Relaxed crystal structures

Eu2Cu6P5 (I4/mmm), relaxed in r2SCAN:
{"group": "I4/mmm", "cell": {"a": 4.02, "c": 24.628}, "sites": [["Eu", "4e", 0, 0, 0.1487], ["Cu", "4d", 0, 0.5, 0.25], ["Cu", "8g", 0, 0.5, 0.0523], ["P", "2a", 0, 0, 0], ["P", "4e", 0, 0, 0.302], ["P", "4e", 0, 0, 0.3953]]}

KEuCu2Te4 (P4mm), relaxed in r2SCAN:
{"group": "P4mm", "cell": {"a": 4.417, "c": 11.32}, "sites": [["Cu", "2c", 0.5, 0, 0], ["Te", "1a", 0, 0, 0.1427], ["Te", "1b", 0.5, 0.5, 0.8739], ["Eu", "1b", 0.5, 0.5, 0.2393], ["Te", "2c", 0.5, 0, 0.4662], ["K", "1a", 0, 0, 0.7283]]}

Li2EuCu2 (I4/mmm), relaxed in r2SCAN:
{"group": "I4/mmm", "cell": {"a": 4.011, "c": 12.038}, "sites": [["Eu", "2a", 0, 0, 0], ["Li", "4d", 0, 0.5, 0.25], ["Cu", "4e", 0, 0, 0.4001]]}

TlEuCu2O4 (P2/m), relaxed in r2SCAN:
{"group": "P2/m", "cell": {"a": 6.213, "b": 3.596, "c": 6.055, "beta": 109.36}, "sites": [["Eu", "1a", 0, 0, 0], ["Tl", "1e", 0.5, 0.5, 0], ["Cu", "1g", 0.5, 0, 0.5], ["Cu", "1f", 0, 0.5, 0.5], ["O", "2m", 0.401, 0, 0.1866], ["O", "2n", 0.8914, 0.5, 0.1859]]}

Li3EuCu5 (R-3m), relaxed in r2SCAN:
{"group": "R-3m", "cell": {"a": 5.072, "c": 37.855}, "sites": [["Eu", "6c", 0, 0, 0.0666], ["Li", "6c", 0, 0, 0.1561], ["Li", "3b", 0, 0, 0.5], ["Li", "9e", 0.5, 0, 0], ["Cu", "6c", 0, 0, 0.2749], ["Cu", "6c", 0, 0, 0.3923], ["Cu", "18h", 0.5016, 0.4984, 0.1131]]}

EuCu2Al2 (I4/mmm), relaxed in r2SCAN:
{"group": "I4/mmm", "cell": {"a": 4.119, "c": 10.697}, "sites": [["Eu", "2a", 0, 0, 0], ["Al", "4d", 0, 0.5, 0.25], ["Cu", "4e", 0, 0, 0.3824]]}

Li3EuCu5 (R32), relaxed in r2SCAN:
{"group": "R32", "cell": {"a": 5.017, "c": 38.44}, "sites": [["Eu", "6c", 0, 0, 0.07], ["Li", "6c", 0, 0, 0.1571], ["Li", "3b", 0, 0, 0.5], ["Li", "9d", 0.3861, 0, 0], ["Cu", "6c", 0, 0, 0.2753], ["Cu", "6c", 0, 0, 0.3916], ["Cu", "18f", 0.5014, 0.4989, 0.1133]]}
